Relaxed point defects in MgSnB2O6 (R-3)

Each is one defect in a periodic cell, named by the atoms that it adds and removes. Nearby atoms may have rearranged, and its site needn't be the most stable one. Unless it was free, the lattice is the bulk crystal's, which may come from another functional.

Sb in place of one Sn atom (B22Mg11O66SbSn10, charge +1), loosely relaxed in r2SCAN:
110
Lattice="-2.3574 -1.361 9.9566 -9.4295 2.7221 -4.9783 2.3574 -9.5272 -4.9783" pbc="T T T"
Sn -7.072 -4.081 -7.469
B -2.348 -6.806 -6.254
O -3.043 -7.997 -6.246
B -7.068 -6.804 -6.24
O -5.688 -6.817 -6.232
O -7.745 -5.603 -6.224
O -5.407 -3.918 -6.246
O -8.047 -2.722 -6.241
Mg -4.685 -5.438 -5.007
Mg -7.067 -1.363 -4.977
O 0.684 -9.364 -3.7
O -1.38 -8.161 -3.715
B -0.001 -8.167 -3.704
O -6.114 -8.113 -3.656
B -4.708 -8.14 -3.688
O -4.025 -6.955 -3.71
O 0.695 -6.976 -3.713
O -6.408 -5.326 -3.656
O -1.671 -5.276 -3.713
O -8.457 -4.094 -3.708
B -7.089 -4.095 -3.687
O -3.738 -4.08 -3.712
B -2.358 -4.08 -3.712
O -6.368 -2.934 -3.717
O -8.738 -1.197 -3.714
O -4.023 -1.201 -3.717
B -9.425 0 -3.708
O -6.089 -0.001 -3.716
O -8.732 1.194 -3.712
Sb -7.074 -6.801 -2.486
Sn -2.342 -6.802 -2.494
Sn -4.705 -2.715 -2.489
Sn -7.066 1.359 -2.49
O -0.976 -9.529 -1.255
O -3.043 -8.324 -1.272
O -5.457 -6.634 -1.327
O -0.693 -6.629 -1.264
O -8.024 -5.496 -1.321
O -3.363 -5.471 -1.265
B -4.73 -5.43 -1.294
B 0.005 -5.44 -1.267
O -5.414 -4.246 -1.275
O -0.683 -4.245 -1.261
O -7.765 -2.558 -1.271
O -3.043 -2.556 -1.265
B -7.072 -1.364 -1.271
O -5.693 -1.369 -1.269
B -2.348 -1.365 -1.27
O -0.967 -1.365 -1.269
O -7.758 -0.166 -1.26
O -3.034 -0.169 -1.268
O -10.126 1.535 -1.243
Mg -4.696 -8.183 0.02
Mg -0.012 -8.148 -0.021
Mg -7.061 -4.06 0.018
Mg -2.356 -4.083 0.005
Mg -9.434 -0.023 -0.019
Mg -4.713 0.001 -0.003
Mg -0.022 -0.006 0.028
O -6.392 -8.007 1.246
O -6.367 -5.618 1.242
O 0.748 -9.697 1.322
O -1.666 -8.009 1.271
O -8.449 -6.793 1.252
B -7.069 -6.805 1.26
O -3.732 -6.805 1.255
B -2.353 -6.811 1.268
O -1.66 -5.619 1.264
O -8.738 -3.918 1.26
O -4.026 -3.915 1.259
B -9.423 -2.72 1.271
O -6.087 -2.708 1.261
B -4.707 -2.717 1.268
O -1.374 -2.716 1.271
O -8.729 -1.526 1.272
O -4.016 -1.525 1.268
O -6.42 0.183 1.262
Sn -2.36 -9.532 2.491
Sn -4.708 -5.443 2.48
Sn -0.001 -5.441 2.485
Sn -7.062 -1.371 2.492
Sn -2.356 -1.361 2.496
O -0.682 -9.378 3.71
O -3.325 -8.173 3.712
B 0 -8.192 3.687
O -5.391 -6.971 3.698
O -0.644 -6.986 3.715
O -3.047 -5.282 3.708
B -7.069 -4.086 3.707
O -5.691 -4.091 3.705
B -2.357 -4.089 3.71
O -0.977 -4.098 3.715
O -7.756 -2.888 3.714
O -3.037 -2.89 3.717
O -10.126 -1.155 3.718
O -5.406 -1.186 3.713
B -9.405 0.007 3.688
O -8.037 0.009 3.707
B -4.712 0.006 3.709
O -10.083 1.239 3.657
Mg -2.35 -6.808 4.979
Mg -4.71 -2.723 4.97
O -1.372 -5.438 6.246
O -4.021 -4.249 6.24
B -7.068 -1.367 6.245
O -3.7 -1.337 6.238
O -6.37 -0.177 6.242
O -1.653 -2.561 6.251
B -2.334 -1.375 6.27
Sn -2.362 -4.093 7.468

Sb in place of one Sn atom (B22Mg11O66SbSn10, charge -1), loosely relaxed in r2SCAN:
110
Lattice="-2.3574 -1.361 9.9566 -9.4295 2.7221 -4.9783 2.3574 -9.5272 -4.9783" pbc="T T T"
Sn -7.072 -4.081 -7.47
B -7.077 -6.8 -6.269
O -5.699 -6.79 -6.271
O -7.779 -5.614 -6.285
O -5.405 -3.893 -6.257
O -3.061 -7.994 -6.235
B -2.361 -6.807 -6.241
O -8.051 -2.736 -6.238
Mg 2.345 -9.519 -4.965
Mg -4.713 -5.439 -4.995
Mg -7.076 -1.355 -4.979
O -6.35 -5.178 -3.888
B -4.688 -8.201 -3.778
B -7.058 -4.036 -3.773
O 0.67 -9.354 -3.732
B -0.006 -8.152 -3.719
O -1.382 -8.142 -3.721
O -4.025 -6.98 -3.709
O 0.695 -6.965 -3.725
O -1.676 -5.276 -3.714
O -8.446 -4.067 -3.713
O -3.732 -4.066 -3.726
B -2.356 -4.078 -3.708
O -6.401 -2.816 -3.7
O -8.761 -1.201 -3.717
O -4.043 -1.193 -3.712
O -6.097 0.027 -3.725
O -8.749 1.184 -3.704
Sb -7.075 -6.802 -2.489
Sn -2.377 -6.801 -2.483
Sn -9.421 -2.73 -2.484
Sn -4.728 -2.73 -2.494
Sn -7.084 1.368 -2.492
O -0.994 -9.527 -1.303
O -3.045 -8.328 -1.256
O -0.697 -6.629 -1.278
O -3.285 -5.393 -1.275
B 0 -5.439 -1.275
O -5.391 -4.247 -1.266
O -0.677 -4.24 -1.271
O -7.768 -2.546 -1.254
O -3.06 -2.545 -1.272
B -7.068 -1.36 -1.28
O -5.689 -1.366 -1.265
B -2.365 -1.356 -1.275
O -0.989 -1.367 -1.257
O -7.756 -0.171 -1.299
O -3.046 -0.157 -1.269
O -10.115 1.528 -1.306
B -4.67 -5.434 -1.201
O -5.307 -6.616 -1.081
O -8.116 -5.354 -1.099
Mg -4.714 -8.168 0.022
Mg -0.008 -8.152 -0.026
Mg -7.071 -4.071 0.019
Mg -2.342 -4.071 -0.003
Mg -9.437 -0.001 -0.025
Mg -4.7 -0.005 -0.007
O 0.585 -9.701 1.087
O -8.387 1.282 1.081
O -6.373 -7.985 1.305
O -1.676 -7.993 1.254
O -8.451 -6.807 1.287
B -7.073 -6.798 1.288
O -3.728 -6.796 1.301
B -2.353 -6.795 1.279
O -6.394 -5.597 1.305
O -1.659 -5.605 1.264
O -8.755 -3.903 1.293
O -4.032 -3.921 1.263
B -9.441 -2.713 1.275
O -6.092 -2.716 1.272
B -4.715 -2.723 1.267
O -1.389 -2.714 1.259
B -0.009 -2.725 1.272
O -8.742 -1.527 1.25
O -4.013 -1.538 1.253
O -6.314 0.149 1.271
Sn -2.343 -9.521 2.481
Sn -4.718 -5.441 2.492
Sn -2.358 -1.351 2.48
Sn -7.083 -1.337 2.475
O -0.697 -9.339 3.707
O -3.342 -8.179 3.717
O -5.395 -6.966 3.728
O -0.76 -6.941 3.703
O -3.065 -5.257 3.722
B -7.072 -4.068 3.702
O -5.692 -4.079 3.715
B -2.363 -4.072 3.707
O -0.986 -4.08 3.702
O -7.749 -2.869 3.712
O -3.047 -2.875 3.712
O -10.106 -1.256 3.696
O -5.421 -1.189 3.711
O -8.063 -0.001 3.707
B -4.726 0 3.696
B -0.031 -8.12 3.77
B -9.451 -0.035 3.77
O -10.16 1.106 3.887
Mg -2.378 -6.791 4.981
Mg -4.737 -2.723 4.977
O -1.39 -5.428 6.239
O -4.019 -4.25 6.245
O -1.688 -2.544 6.241
B -7.077 -1.355 6.249
O -3.794 -1.399 6.248
B -2.409 -1.358 6.179
O -6.381 -0.164 6.253
Sn -2.352 -4.062 7.471

Sb in place of one Sn atom (B22Mg11O66SbSn10, atomic moments summing to 0.9 μB), loosely relaxed in r2SCAN:
110
Lattice="-2.3574 -1.361 9.9566 -9.4295 2.7221 -4.9783 2.3574 -9.5272 -4.9783" pbc="T T T"
Sn -7.076 -4.079 -7.469
B -7.077 -6.8 -6.255
O -5.698 -6.802 -6.251
O -7.765 -5.606 -6.254
O -3.056 -7.992 -6.242
B -2.359 -6.802 -6.248
O -5.411 -3.903 -6.248
O -8.053 -2.725 -6.241
Mg 2.343 -9.522 -4.966
Mg -4.708 -5.437 -4.995
Mg -7.075 -1.356 -4.979
O -6.371 -5.242 -3.771
O 0.676 -9.356 -3.718
B -4.7 -8.173 -3.732
O -1.384 -8.151 -3.718
B -0.006 -8.158 -3.713
O -4.026 -6.97 -3.71
O 0.691 -6.968 -3.72
O -1.679 -5.274 -3.714
O -8.451 -4.076 -3.71
B -7.073 -4.058 -3.731
O -3.74 -4.07 -3.719
B -2.361 -4.076 -3.711
O -6.386 -2.865 -3.711
O -8.751 -1.193 -3.715
O -4.037 -1.192 -3.715
B -9.434 0.004 -3.709
O -6.097 0.016 -3.719
O -8.741 1.194 -3.713
Sb -7.078 -6.8 -2.491
Sn -2.36 -6.8 -2.49
Sn -4.718 -2.717 -2.493
Sn -7.076 1.367 -2.491
O -0.986 -9.528 -1.274
O -3.045 -8.323 -1.265
O -0.697 -6.627 -1.27
O -3.321 -5.427 -1.268
B -0.001 -5.437 -1.271
O -5.402 -4.245 -1.271
O -0.684 -4.24 -1.267
O -7.771 -2.547 -1.264
O -3.056 -2.547 -1.268
B -7.075 -1.358 -1.274
O -5.696 -1.364 -1.267
B -2.361 -1.357 -1.273
O -0.982 -1.363 -1.264
O -7.759 -0.162 -1.274
O -3.043 -0.159 -1.269
O -10.125 1.533 -1.276
O -5.374 -6.629 -1.209
O -8.074 -5.409 -1.209
B -4.698 -5.429 -1.25
Mg -4.711 -8.169 0.013
Mg -0.011 -8.152 -0.017
Mg -7.072 -4.067 0.013
Mg -2.351 -4.073 0
Mg -9.437 -0.004 -0.016
Mg -4.709 0.001 -0.007
O 0.651 -9.692 1.205
O -8.434 1.338 1.207
O -6.386 -7.993 1.273
O -1.677 -7.997 1.261
O -8.453 -6.796 1.269
B -7.075 -6.798 1.274
O -3.737 -6.793 1.27
B -2.359 -6.799 1.27
O -6.384 -5.605 1.273
O -1.665 -5.608 1.263
O -8.75 -3.91 1.271
O -4.032 -3.914 1.26
B -9.435 -2.714 1.27
O -6.094 -2.71 1.265
B -4.715 -2.716 1.267
O -1.383 -2.709 1.264
O -8.738 -1.524 1.261
O -4.019 -1.528 1.261
O -6.367 0.162 1.264
Sn -2.359 -9.522 2.486
Sn -4.717 -5.439 2.488
Sn -0.003 -5.441 2.489
Sn -7.075 -1.353 2.485
Sn -2.361 -1.352 2.486
O -0.694 -9.35 3.706
O -3.338 -8.17 3.713
B -0.021 -8.147 3.729
O -5.398 -6.965 3.713
O -0.712 -6.955 3.711
O -3.059 -5.266 3.714
B -7.074 -4.074 3.705
O -5.696 -4.084 3.71
B -2.364 -4.077 3.708
O -0.985 -4.083 3.71
O -7.758 -2.877 3.711
O -3.046 -2.879 3.713
O -10.122 -1.208 3.708
O -5.416 -1.185 3.712
B -9.435 -0.015 3.727
O -8.057 0.003 3.706
B -4.721 0.006 3.704
O -10.137 1.169 3.767
Mg -2.37 -6.795 4.98
Mg -4.727 -2.72 4.973
O -1.384 -5.43 6.242
O -4.024 -4.247 6.241
O -1.678 -2.549 6.245
B -7.076 -1.356 6.246
O -3.759 -1.366 6.242
B -2.382 -1.364 6.224
O -6.381 -0.166 6.245
Sn -2.362 -4.075 7.468
